Relaxed structures from a DFT study of a Si dangling bond (backed by two Ge and one O) near the interface of HfO2/SiO2 on Si0.75Ge0.25(001) strained to Si

They can include metastable forms and reference structures, such as a clean host or a free molecule. Learned potentials proposed many of the starting structures, and made any amorphous part.

A reaction's end (Ge22H5Hf33O131Si100, net moment 1 μB), relaxed in r2SCAN:
291
Lattice="10.8885 0 0 0 10.8885 0 1.0626 -0.3853 38.1647" pbc="T T T"
O 2.835 2.758 0.042
O 8.311 8.144 0.086
Si 4.046 3.85 0.241
Si 9.474 9.281 0.211
Si 1.563 1.784 0.34
Si 1.943 7.01 0.363
Si 7.223 6.982 0.392
Si 7.495 1.805 0.518
Si 9.114 3.565 0.502
Si 3.964 9.358 0.467
Si 0.207 8.128 1.52
Ge 2.772 0.123 1.594
Si 8.525 0.061 1.632
Si 5.669 2.778 1.612
Ge 5.625 8.178 1.633
Ge 8.282 5.392 1.74
Si 3.067 5.483 1.658
Ge 10.933 2.772 1.777
Si 4.296 1.401 2.964
Ge 1.547 4.208 3.022
Si 9.781 6.787 2.98
Si 1.495 9.505 2.988
Ge 7.03 9.637 2.981
Si 6.894 4.096 3.142
Si 4.319 6.817 3.11
Si 9.76 1.296 3.182
Si 5.604 0.048 4.377
Ge 2.923 2.741 4.375
Si 8.334 2.716 4.396
Si 0.184 5.513 4.44
Si 2.904 8.204 4.36
Ge 8.39 8.161 4.354
Si 0.253 -0.035 4.464
Si 5.64 5.496 4.501
Si 6.971 1.383 5.744
Si 1.556 6.862 5.75
Si 1.58 1.369 5.808
Si 4.252 4.126 5.779
Si 9.713 4.092 5.77
Si 7.025 6.84 5.826
Si 9.735 9.528 5.769
Si 4.272 9.553 5.764
Ge 8.347 0.014 7.123
Ge 5.604 2.73 7.129
Si 11.082 2.736 7.146
Si 2.958 0.049 7.159
Ge 2.896 5.493 7.153
Si 8.399 5.48 7.157
Si 5.643 8.2 7.157
Ge 11.06 8.157 7.161
Si 9.725 1.378 8.516
Si 1.53 4.112 8.534
Ge 6.989 4.13 8.531
Si 4.304 6.828 8.538
Si 6.997 9.545 8.548
Ge 1.561 9.575 8.536
Si 4.285 1.382 8.573
Si 9.713 6.806 8.586
Si 5.682 0.039 9.919
Si 11.025 0.011 9.899
Ge 8.349 2.708 9.937
Si 2.937 2.801 9.885
Si 5.621 5.478 9.933
Si 11.085 5.456 9.935
Ge 2.952 8.181 9.948
Si 8.35 8.192 9.927
Si 1.543 1.405 11.121
Si 4.298 4.121 11.345
Si 9.693 4.121 11.274
Si 1.55 6.812 11.318
Si 6.975 6.838 11.276
Si 4.365 9.57 11.277
Si 9.684 9.551 11.341
Si 6.992 1.351 11.386
Ge 2.947 0.114 12.497
Ge 11.047 2.667 12.537
Si 2.966 5.539 12.695
Ge 8.325 5.483 12.682
Ge 5.672 8.197 12.74
Si 11.084 8.187 12.671
Si 8.327 -0.017 12.789
Si 5.649 2.738 12.75
Ge 1.553 4.077 13.882
Si 1.635 9.602 13.867
Si 4.277 1.336 14.067
Si 9.759 1.325 14.059
Si 6.975 4.108 14.149
Si 9.733 6.855 14.072
Si 4.227 6.913 14.18
Ge 7.025 9.53 14.344
Si 2.631 2.505 15.225
Si 10.907 5.217 15.227
Si 0.536 0.181 15.293
Si 8.701 2.976 15.313
Si 3.247 8.772 15.344
Si 5.833 5.76 15.442
Si 5.042 10.422 15.393
Si 8.242 7.837 15.622
O 1.56 1.379 15.746
O 9.805 4.108 15.803
O 7.053 6.755 15.889
H 0.782 5.826 16.336
O 3.065 3.301 16.576
O 8.162 2.203 16.654
O 11.176 10.249 16.703
H 5.276 -0.035 16.802
O 2.462 8.649 16.819
O 5.121 5.398 16.869
O 8.887 8.071 17.126
Si 1.264 9.363 17.67
Si 2.591 3.379 18.117
O 6.465 3.536 18.079
Si 7.857 2.711 18.157
O 1.065 3.971 18.233
O 10.028 5.907 18.171
Si 5.31 4.648 18.276
Si 9.78 7.498 18.359
O 11.21 8.253 18.381
O 2.681 1.903 18.749
O 9.223 3.462 18.657
O 3.821 4.221 18.795
Si 10.5 4.483 18.804
O 1.952 10.262 18.832
O 7.471 1.481 19.112
O 5.941 5.576 19.452
Si 2.059 0.752 19.674
O 9.004 7.737 19.799
O 0.558 1.272 20.048
O 6.667 10.065 20.144
Si 7.532 0.541 20.408
O 10.727 4.72 20.381
O 9.123 0.242 20.623
O 2.919 0.563 21.03
Si 6.383 5.179 20.96
Si 10.391 1.023 21.219
O 7.829 4.525 21.242
Si 9.195 7.982 21.391
Hf 6 8.787 21.464
O 5.284 4.145 21.596
O 6.378 6.647 21.676
O 7.064 1.215 21.795
O 3.252 5.747 21.831
O 10.361 8.945 21.767
Hf 9.717 4.455 21.983
O 10.032 2.406 22.068
O 4.151 8.22 22.065
O 9.322 6.57 22.245
O 7.851 8.558 22.218
O 2.847 3.132 22.327
O 1.55 7.686 22.32
Si 3.889 4.352 22.352
O 11.057 0.274 22.498
Si 3.013 7.172 22.54
O 5.398 10.262 22.732
Hf 3.14 1.022 22.934
O 11.291 4.803 23.31
Hf 0.695 9.225 23.291
Hf 7.578 6.619 23.492
O 2.589 9.946 23.454
Hf 6.577 0.841 23.682
O 4.896 1.94 23.738
O 1.594 1.804 23.902
O 3.842 4.582 24.013
O 6.468 4.991 23.988
Hf 10.437 1.531 24.116
O 8.858 4.851 24.117
O 8.409 1.967 24.168
O 3.344 7.189 24.216
O 5.88 7.596 24.214
Hf 1.846 3.818 24.334
Hf 4.443 9.178 24.284
O 11.462 7.818 24.829
Hf 10.43 6.021 24.892
O 8.728 7.437 24.949
O 10.639 10.594 24.898
O 6.226 10.135 25.044
O 3.719 0.321 25.229
Hf 7.505 3.592 25.175
Hf 5.038 5.906 25.151
O 10.999 3.06 25.423
O 1.378 5.468 25.631
O 6.578 1.659 25.701
Hf 4.538 2.184 25.873
O 2.715 3.002 26.067
O 5.588 3.996 26.102
Hf 2.157 7.303 26.174
O 3.717 8.757 26.192
O 6.7 6.259 26.493
O 3.759 6.006 26.679
O 8.61 9.753 26.684
O 9.789 5.982 26.771
Hf 6.83 -0.253 26.903
Hf 8.303 7.568 26.941
Hf 10.529 10.408 26.95
O 1.46 0.763 27.02
O 1.284 9.107 27.035
O 7.996 3.742 27.071
Hf 3.026 10.461 27.065
O 9.928 1.439 27.198
Hf 0.942 2.704 27.317
O 4.689 0.888 27.518
O 6.491 8.812 27.709
Hf 6.51 4.902 28.056
O 1.944 6.889 28.238
O 9.975 7.926 28.188
O 7.265 1.12 28.348
O 10.391 3.898 28.365
Hf 8.877 2.481 28.537
O 2.238 3.78 28.492
O 4.902 3.667 28.632
Hf 3.381 5.46 28.664
O 8.025 6.155 28.716
Hf 9.958 5.839 28.914
O 5.225 6.384 29.014
O 2.774 9.704 29.033
O 10.621 10.318 29.039
Hf 0.833 8.495 29.142
Hf 5.598 1.87 29.36
O 0.924 1.854 29.523
Hf 5.772 8.323 29.535
O 7.298 3.45 29.567
O 5.409 10.473 29.824
O 3.728 1.495 30.062
O 11.071 6.918 30.282
O 9.273 1.859 30.435
Hf 2.357 2.955 30.368
O 7.391 8.211 30.514
O 2.905 5.102 30.558
Hf 10.896 0.472 30.747
Hf 3.606 10.355 30.679
O 9.543 4.644 30.902
O 4.408 8.453 31.046
O 0.916 9.34 31.054
O 5.851 2.482 31.403
Hf 7.931 3.219 31.554
O 1.95 0.828 31.765
O 1.055 3.661 31.832
Si 10.574 4.48 32.126
Si 7.715 8.395 32.084
O 3.506 3.36 32.25
O 7.078 4.908 32.224
Hf 11.161 7.85 32.307
O 9.879 0.083 32.446
O 9.169 7.822 32.358
O 2.394 7.194 32.45
O 7.462 9.936 32.479
Hf 2.508 5.157 32.632
Si 4.837 2.573 32.682
O 7.799 1.687 32.798
O 11.237 5.788 32.795
O 6.499 7.577 32.891
O 3.222 9.81 32.867
O 4.261 1.089 33.048
Si 8.407 0.231 33.089
O 4.739 5.923 33.093
Hf 4.077 7.922 33.074
Si 2.747 0.446 33.152
O 9.741 3.563 33.219
Si 6.388 5.923 33.236
O 5.459 3.267 34.023
O 11.189 8.743 34.078
O 1.921 0.744 34.471
O 2.511 5.243 34.589
O 7.207 5.843 34.642
O 8.247 0.045 34.715
Si 9.958 3.411 34.884
O 3.542 7.659 35.033
O 11.488 2.854 35.199
O 8.745 2.497 35.421
O 9.644 4.896 35.417
O 9.298 7.45 35.389
O 3.465 2.522 35.469
Si 5.093 2.758 35.546
Si 10.781 8.155 35.52
Si 1.934 1.934 35.587
Si 8.506 6.054 35.612
Si 2.513 6.488 35.618
Si 7.79 1.216 35.732
O 6.133 1.46 35.689
O 1.006 7.03 35.85
H 4.772 8.988 36.272
H 5.579 10.372 36.57
O 5.46 3.746 36.784
O 10.825 9.219 36.773
O 5.426 9.448 36.85
O 1.843 1.245 37.045
O 2.866 5.876 37.081
O 7.868 5.981 37.099
O 8.07 0.743 37.237
H 10.681 3.622 37.349
O 3.961 7.898 38.07

A reaction's end (Ge22H5Hf33O131Si100, net moment 1 μB), relaxed in r2SCAN:
291
Lattice="10.8885 0 0 0 10.8885 0 1.0626 -0.3853 38.1647" pbc="T T T"
O 2.833 2.744 0.129
Si 4.039 3.843 0.199
O 8.298 8.116 0.2
Si 9.472 9.242 0.208
Si 1.583 1.721 0.299
Si 1.999 7.034 0.263
Si 4.094 9.35 0.28
Si 7.194 6.95 0.398
Si 7.491 1.768 0.453
Si 9.138 3.539 0.464
Ge 2.818 0.021 1.538
Si 0.251 8.113 1.502
Si 8.498 0.027 1.638
Si 5.672 2.748 1.597
Si 3.06 5.483 1.634
Ge 8.3 5.349 1.739
Ge 5.579 8.131 1.673
Ge 0.052 2.718 1.768
Si 4.285 1.346 2.92
Si 9.808 6.76 2.946
Ge 1.547 4.183 2.979
Si 1.513 9.496 2.974
Ge 7.01 9.585 2.972
Si 6.906 4.057 3.133
Si 4.316 6.762 3.128
Si 9.748 1.267 3.179
Si 5.601 0.018 4.382
Ge 2.925 2.71 4.36
Si 8.333 2.687 4.44
Si 0.189 5.473 4.44
Ge 8.403 8.13 4.357
Si 2.899 8.173 4.382
Si 5.641 5.433 4.526
Si 0.246 10.816 4.475
Si 1.577 1.343 5.802
Si 6.964 1.339 5.761
Si 4.249 4.072 5.792
Si 9.722 4.069 5.786
Si 1.553 6.822 5.758
Si 7.032 6.802 5.823
Si 4.274 9.523 5.772
Si 9.735 9.491 5.78
Si 2.954 0.018 7.174
Ge 8.346 -0.027 7.151
Si 0.201 2.708 7.169
Ge 5.601 2.688 7.164
Si 8.398 5.448 7.182
Ge 2.895 5.452 7.175
Ge 11.059 8.119 7.186
Si 5.649 8.169 7.172
Si 9.726 1.346 8.532
Ge 6.988 4.096 8.55
Si 4.308 6.795 8.549
Ge 1.56 9.543 8.549
Si 4.278 1.343 8.598
Si 1.531 4.078 8.56
Si 9.71 6.773 8.61
Si 6.997 9.508 8.573
Si 5.679 0.003 9.948
Si 11.026 -0.022 9.926
Si 2.936 2.768 9.919
Ge 8.348 2.675 9.967
Si 5.621 5.445 9.961
Si 11.083 5.422 9.965
Ge 2.953 8.151 9.969
Si 8.349 8.158 9.96
Si 1.541 1.371 11.147
Si 9.69 4.09 11.3
Si 1.551 6.783 11.337
Si 6.974 6.804 11.305
Si 4.363 9.536 11.3
Si 6.988 1.319 11.41
Si 4.298 4.09 11.372
Si 9.683 9.52 11.366
Ge 2.946 0.082 12.531
Ge 11.045 2.633 12.57
Ge 8.319 5.447 12.721
Si 2.965 5.512 12.72
Si 11.085 8.156 12.697
Si 8.324 -0.048 12.815
Si 5.65 2.709 12.782
Ge 5.671 8.168 12.77
Ge 1.55 4.054 13.899
Si 1.631 9.571 13.892
Si 4.274 1.31 14.095
Si 9.753 1.293 14.084
Si 9.733 6.825 14.093
Si 6.968 4.076 14.188
Si 4.221 6.892 14.203
Ge 7.023 9.501 14.367
Si 0.531 0.151 15.323
Si 2.627 2.488 15.256
Si 10.909 5.191 15.258
Si 8.697 2.938 15.354
Si 3.242 8.751 15.379
Si 5.044 10.399 15.423
Si 5.82 5.738 15.476
Si 8.247 7.81 15.65
O 1.554 1.355 15.741
O 9.806 4.076 15.799
O 7.055 6.727 15.884
H 0.797 5.802 16.355
O 3.049 3.295 16.59
O 8.17 2.16 16.682
O 11.176 10.219 16.719
H 5.291 -0.057 16.827
O 2.46 8.633 16.84
O 5.086 5.41 16.885
O 8.896 8.058 17.13
Si 1.263 9.346 17.712
O 6.473 3.558 18.005
Si 2.581 3.365 18.146
Si 7.844 2.707 18.183
O 1.058 3.965 18.237
O 10.02 5.889 18.152
Si 5.309 4.645 18.295
Si 9.775 7.475 18.385
O 11.211 8.222 18.386
O 9.22 3.452 18.649
O 2.671 1.878 18.739
O 3.823 4.2 18.801
Si 10.493 4.477 18.832
O 1.949 10.257 18.848
O 7.401 1.509 19.14
O 5.953 5.567 19.449
Si 2.056 0.749 19.71
O 8.988 7.73 19.794
O 11.443 1.274 20.051
O 6.65 10.07 20.15
Si 7.511 0.545 20.43
O 10.721 4.738 20.39
O 9.115 0.275 20.574
O 2.924 0.565 21.045
Si 6.393 5.197 20.975
Si 10.372 1.04 21.221
O 7.833 4.525 21.218
Si 9.191 8 21.394
Hf 5.985 8.811 21.506
O 5.28 4.169 21.59
O 6.399 6.674 21.658
O 10.375 8.959 21.712
O 7.069 1.207 21.821
O 3.239 5.758 21.811
Hf 9.709 4.469 22.015
O 4.127 8.227 21.962
O 10.019 2.428 22.053
O 9.314 6.587 22.235
O 7.864 8.59 22.225
O 2.859 3.137 22.318
Si 3.882 4.371 22.35
O 1.538 7.698 22.299
O 11.016 0.283 22.497
Si 3.007 7.194 22.508
O 5.362 10.294 22.752
Hf 3.153 1.036 22.968
O 11.291 4.82 23.301
Hf 0.683 9.235 23.279
O 2.574 9.951 23.443
Hf 7.585 6.662 23.506
Hf 6.573 0.854 23.721
O 4.902 1.972 23.752
O 1.583 1.815 23.885
O 3.832 4.616 24.001
O 6.469 5.03 23.958
Hf 10.428 1.545 24.134
O 8.858 4.872 24.102
O 8.402 1.991 24.16
O 3.352 7.232 24.181
O 5.872 7.645 24.168
Hf 1.842 3.833 24.338
Hf 4.419 9.216 24.311
O 11.457 7.83 24.81
Hf 10.426 6.034 24.908
O 10.628 10.601 24.88
O 8.735 7.461 24.954
Hf 5.036 5.938 25.13
O 6.211 10.154 25.066
O 3.707 0.34 25.205
Hf 7.487 3.616 25.165
O 11 3.088 25.413
O 1.385 5.488 25.619
O 6.577 1.682 25.708
Hf 4.539 2.206 25.895
O 2.715 3.018 26.054
O 5.576 4.023 26.062
Hf 2.15 7.326 26.169
O 3.71 8.782 26.198
O 6.698 6.274 26.461
O 3.761 6.041 26.65
O 8.593 9.773 26.679
O 9.798 6.001 26.776
Hf 6.802 -0.262 26.943
Hf 10.509 10.435 26.942
O 1.451 0.786 26.991
O 7.987 3.767 27.049
Hf 8.292 7.59 26.958
O 1.268 9.128 27.018
Hf 3.003 10.477 27.082
O 9.911 1.471 27.158
Hf 0.937 2.725 27.334
O 4.683 0.881 27.503
O 6.502 8.795 27.724
Hf 6.501 4.924 28.046
O 1.942 6.916 28.213
O 9.954 7.944 28.195
O 7.264 1.138 28.338
O 10.376 3.926 28.36
Hf 8.866 2.504 28.518
O 2.24 3.805 28.475
O 4.905 3.658 28.581
Hf 3.373 5.484 28.643
O 8.016 6.17 28.699
Hf 9.952 5.861 28.934
O 5.226 6.388 29.003
O 2.765 9.718 29.032
O 10.603 10.355 28.996
Hf 0.815 8.525 29.132
Hf 5.591 1.875 29.357
O 0.911 1.892 29.464
O 7.294 3.48 29.551
Hf 5.788 8.323 29.584
O 5.426 10.481 29.782
O 3.723 1.511 30.046
O 11.096 6.936 30.268
O 9.257 1.885 30.414
Hf 2.345 2.984 30.372
O 2.908 5.141 30.52
O 7.437 8.195 30.503
Hf 10.892 0.514 30.721
Hf 3.628 10.358 30.683
O 9.531 4.68 30.914
O 11.743 9.404 31.007
O 4.468 8.505 31.103
O 5.865 2.457 31.387
Hf 7.93 3.235 31.542
O 1.875 0.967 31.727
O 1.064 3.743 31.796
Si 10.589 4.54 32.126
Si 7.782 8.392 32.075
O 3.533 3.432 32.187
O 7.049 4.886 32.239
Hf 11.251 7.901 32.312
O 2.382 7.278 32.442
O 9.238 7.834 32.352
O 7.559 9.955 32.4
O 9.94 0.168 32.46
Si 4.807 2.577 32.631
Hf 2.564 5.299 32.598
O 2.992 9.833 32.717
O 7.827 1.719 32.816
O 11.229 5.846 32.804
O 6.589 7.558 32.876
O 4.188 1.104 32.972
Si 8.446 0.253 33.058
Si 2.669 0.473 33.089
O 4.737 5.997 33.139
O 9.776 3.599 33.227
Si 6.38 5.942 33.229
Hf 4.188 8.098 33.257
O 5.417 3.272 33.983
O 11.188 8.732 34.13
H 5.108 9.489 34.07
O 1.888 0.781 34.441
O 2.398 5.129 34.574
O 8.295 0.048 34.688
O 7.182 5.801 34.659
Si 9.985 3.433 34.871
O 3.357 7.557 35.012
O 11.501 2.883 35.251
O 9.233 7.457 35.438
O 3.484 2.499 35.511
O 8.817 2.489 35.46
Si 5.104 2.763 35.499
O 9.63 4.896 35.456
Si 10.743 8.103 35.522
Si 1.944 1.944 35.56
Si 8.473 6.04 35.605
Si 2.393 6.39 35.574
Si 7.814 1.226 35.664
O 6.211 1.566 35.671
O 11.776 6.922 35.917
O 5.421 3.758 36.776
O 10.798 9.175 36.797
O 1.84 1.247 37.039
O 2.811 5.817 37.069
O 7.856 5.951 37.124
O 5.904 9.54 37.134
O 8.078 0.703 37.195
H 6.647 10.154 37.214
H 10.734 3.625 37.342
O 4.048 7.877 37.99

A reaction's end (Ge22H5Hf33O131Si100, net moment 1 μB), relaxed in r2SCAN:
291
Lattice="10.8885 0 0 0 10.8885 0 1.0626 -0.3853 38.1647" pbc="T T T"
O 2.858 2.761 0.045
O 8.326 8.14 0.097
Si 4.058 3.869 0.232
Si 9.497 9.273 0.202
Si 1.596 1.773 0.341
Si 2.065 7.121 0.297
Si 7.236 6.98 0.407
Si 7.495 1.794 0.52
Si 9.124 3.54 0.494
Si 4.076 9.386 0.544
Si 0.281 8.158 1.483
Ge 2.796 0.114 1.619
Si 8.548 0.06 1.62
Si 5.685 2.792 1.604
Si 3.1 5.537 1.624
Ge 8.315 5.385 1.728
Ge 5.675 8.159 1.712
Ge 0.072 2.769 1.766
Si 9.836 6.795 2.941
Si 4.319 1.413 2.966
Ge 1.575 4.239 2.984
Si 1.512 9.521 3.002
Ge 7.079 9.647 3.008
Si 6.923 4.099 3.134
Si 4.341 6.808 3.14
Si 9.776 1.305 3.173
Ge 8.449 8.162 4.349
Si 5.633 0.062 4.382
Si 8.352 2.72 4.393
Ge 2.945 2.771 4.359
Si 0.214 5.521 4.427
Si 2.922 8.211 4.366
Si 0.267 -0.022 4.47
Si 5.672 5.489 4.514
Si 1.603 1.389 5.797
Si 6.997 1.392 5.751
Si 4.277 4.128 5.787
Si 9.738 4.101 5.76
Si 7.063 6.848 5.817
Si 1.578 6.866 5.752
Si 9.765 9.535 5.78
Si 4.297 9.561 5.763
Ge 8.37 0.018 7.129
Si 0.218 2.747 7.144
Ge 5.627 2.733 7.139
Si 2.979 0.062 7.154
Ge 2.92 5.499 7.156
Si 8.427 5.486 7.156
Ge 0.2 8.162 7.17
Si 5.673 8.207 7.152
Si 9.749 1.386 8.516
Si 1.552 4.119 8.537
Ge 7.014 4.138 8.532
Si 4.33 6.837 8.537
Ge 1.587 9.586 8.537
Si 4.306 1.386 8.577
Si 9.736 6.812 8.589
Si 7.019 9.551 8.552
Si 5.702 0.043 9.924
Si 11.048 0.017 9.902
Ge 8.37 2.714 9.94
Si 2.957 2.807 9.889
Si 5.643 5.484 9.936
Si 11.106 5.461 9.94
Ge 2.977 8.191 9.949
Si 8.371 8.197 9.932
Si 1.563 1.41 11.126
Si 4.317 4.127 11.348
Si 9.713 4.127 11.278
Si 1.572 6.819 11.319
Si 6.995 6.844 11.281
Si 4.385 9.577 11.283
Si 9.704 9.557 11.343
Si 7.011 1.357 11.388
Ge 2.966 0.119 12.503
Ge 11.065 2.671 12.542
Si 2.984 5.543 12.697
Ge 8.343 5.488 12.687
Ge 5.69 8.201 12.745
Si 11.103 8.191 12.674
Si 8.343 -0.012 12.792
Si 5.667 2.742 12.754
Ge 1.57 4.083 13.885
Si 1.652 9.605 13.869
Si 4.294 1.343 14.074
Si 9.774 1.33 14.062
Si 9.75 6.86 14.077
Si 6.991 4.113 14.152
Si 4.243 6.918 14.183
Ge 7.04 9.535 14.347
Si 2.644 2.508 15.23
Si 10.922 5.22 15.233
Si 0.549 0.182 15.294
Si 8.714 2.979 15.317
Si 3.261 8.775 15.349
Si 5.846 5.762 15.445
Si 5.057 10.428 15.399
Si 8.255 7.841 15.625
O 1.574 1.379 15.745
O 9.82 4.109 15.805
O 7.065 6.758 15.891
H 0.798 5.828 16.343
O 3.067 3.304 16.583
O 8.168 2.205 16.654
O 11.186 10.248 16.701
H 5.29 -0.029 16.808
O 2.471 8.648 16.82
O 5.128 5.399 16.868
O 8.897 8.078 17.127
Si 1.272 9.363 17.672
Si 2.59 3.381 18.123
O 6.461 3.529 18.075
Si 7.856 2.709 18.158
O 1.063 3.972 18.237
O 10.031 5.909 18.169
Si 5.311 4.647 18.275
Si 9.785 7.499 18.362
O 11.217 8.253 18.383
O 9.219 3.466 18.657
O 2.679 1.907 18.756
O 3.82 4.226 18.796
Si 10.497 4.485 18.807
O 1.959 10.264 18.83
O 7.47 1.478 19.11
O 5.944 5.572 19.451
Si 2.057 0.752 19.679
O 9.004 7.736 19.797
O 11.44 1.265 20.046
O 6.659 10.062 20.141
Si 7.526 0.537 20.408
O 10.72 4.722 20.384
O 9.117 0.238 20.622
O 2.914 0.56 21.034
Si 6.375 5.175 20.962
Si 10.385 1.019 21.218
O 7.819 4.519 21.245
Si 9.185 7.979 21.392
Hf 5.989 8.785 21.462
O 5.271 4.142 21.593
O 6.367 6.644 21.676
O 7.054 1.21 21.794
O 3.239 5.743 21.828
O 10.349 8.943 21.768
Hf 9.707 4.451 21.986
O 10.023 2.402 22.065
O 4.141 8.215 22.061
O 9.31 6.566 22.244
O 7.84 8.554 22.216
O 2.835 3.128 22.326
O 1.539 7.684 22.315
Si 3.876 4.348 22.35
O 11.051 0.271 22.497
Si 3.001 7.168 22.537
O 5.389 10.257 22.731
Hf 3.128 1.019 22.941
O 11.279 4.801 23.31
Hf 0.684 9.22 23.292
Hf 7.566 6.615 23.492
O 2.577 9.941 23.452
Hf 6.565 0.838 23.681
O 4.884 1.937 23.737
O 1.58 1.802 23.902
O 3.829 4.579 24.011
O 6.456 4.987 23.986
Hf 10.424 1.527 24.115
O 8.846 4.847 24.115
O 8.396 1.965 24.165
O 3.332 7.185 24.213
O 5.868 7.592 24.213
Hf 1.833 3.815 24.335
Hf 4.431 9.174 24.282
O 11.449 7.811 24.826
Hf 10.415 6.016 24.895
O 8.715 7.433 24.95
O 10.622 10.589 24.894
O 6.209 10.133 25.044
Hf 5.025 5.902 25.15
O 3.702 0.32 25.222
Hf 7.492 3.588 25.176
O 10.983 3.058 25.421
O 1.364 5.463 25.633
O 6.565 1.654 25.699
Hf 4.525 2.181 25.874
O 2.701 2.997 26.064
O 5.574 3.992 26.098
Hf 2.143 7.299 26.174
O 3.701 8.755 26.189
O 6.686 6.252 26.491
O 3.745 6.001 26.676
O 8.592 9.749 26.681
O 9.772 5.974 26.772
Hf 6.81 -0.26 26.905
Hf 8.284 7.565 26.941
Hf 10.51 10.404 26.948
O 1.44 0.759 27.014
O 1.264 9.101 27.03
O 7.98 3.734 27.072
Hf 3.006 10.457 27.061
O 9.908 1.435 27.195
Hf 0.921 2.698 27.315
O 4.673 0.879 27.513
O 6.476 8.802 27.708
Hf 6.493 4.895 28.055
O 1.93 6.884 28.237
O 9.957 7.921 28.184
O 7.248 1.115 28.346
O 10.371 3.892 28.37
Hf 8.859 2.472 28.541
O 2.221 3.766 28.486
O 4.886 3.655 28.623
Hf 3.362 5.448 28.66
O 8.006 6.15 28.718
Hf 9.937 5.832 28.911
O 5.207 6.371 29.012
O 2.748 9.705 29.026
O 10.599 10.313 29.034
Hf 0.813 8.489 29.139
Hf 5.579 1.86 29.358
O 0.895 1.847 29.519
Hf 5.751 8.312 29.536
O 7.28 3.445 29.568
O 5.392 10.469 29.816
O 3.708 1.491 30.056
O 11.048 6.909 30.277
O 9.245 1.845 30.44
Hf 2.331 2.946 30.368
O 2.878 5.083 30.548
O 7.367 8.205 30.518
Hf 10.874 0.464 30.746
Hf 3.588 10.348 30.671
O 9.519 4.623 30.924
O 4.381 8.449 31.029
O 0.889 9.336 31.049
O 5.836 2.469 31.401
Hf 7.907 3.215 31.557
O 1.927 0.834 31.76
O 1.035 3.652 31.839
Si 10.553 4.464 32.146
Si 7.692 8.388 32.09
O 3.488 3.355 32.238
O 7.052 4.901 32.231
Hf 11.142 7.836 32.299
O 2.37 7.179 32.405
O 9.149 7.821 32.358
O 9.862 0.076 32.451
O 7.441 9.932 32.481
Hf 2.49 5.153 32.628
Si 4.817 2.572 32.675
O 7.786 1.689 32.818
O 11.211 5.781 32.799
O 3.195 9.814 32.846
O 6.477 7.569 32.897
Si 8.388 0.226 33.088
Si 2.727 0.45 33.145
O 4.243 1.09 33.052
O 4.708 5.918 33.096
Hf 4.037 7.922 33.082
Si 6.357 5.917 33.242
O 9.734 3.55 33.254
O 5.436 3.286 34.008
O 11.182 8.7 34.083
O 1.909 0.753 34.468
O 2.448 5.194 34.59
O 8.23 0.035 34.719
O 7.17 5.827 34.654
Si 9.955 3.405 34.915
O 3.406 7.631 34.953
O 11.485 2.854 35.229
O 9.6 4.882 35.446
O 9.252 7.446 35.39
O 3.462 2.529 35.473
O 8.774 2.461 35.49
Si 5.085 2.784 35.534
Si 10.75 8.121 35.52
Si 1.935 1.932 35.594
Si 8.466 6.048 35.624
Si 2.446 6.462 35.593
Si 7.77 1.211 35.723
O 6.136 1.501 35.669
O 11.817 6.958 35.874
H 5.43 10.313 36.688
O 5.456 3.769 36.773
O 10.816 9.203 36.759
O 1.869 1.232 37.05
O 2.906 5.936 37.059
O 7.84 5.997 37.119
O 7.969 0.657 37.249
H 10.687 3.607 37.346
O 6 9.788 37.277
H 6.826 10.373 37.421
O 4.127 7.976 37.964
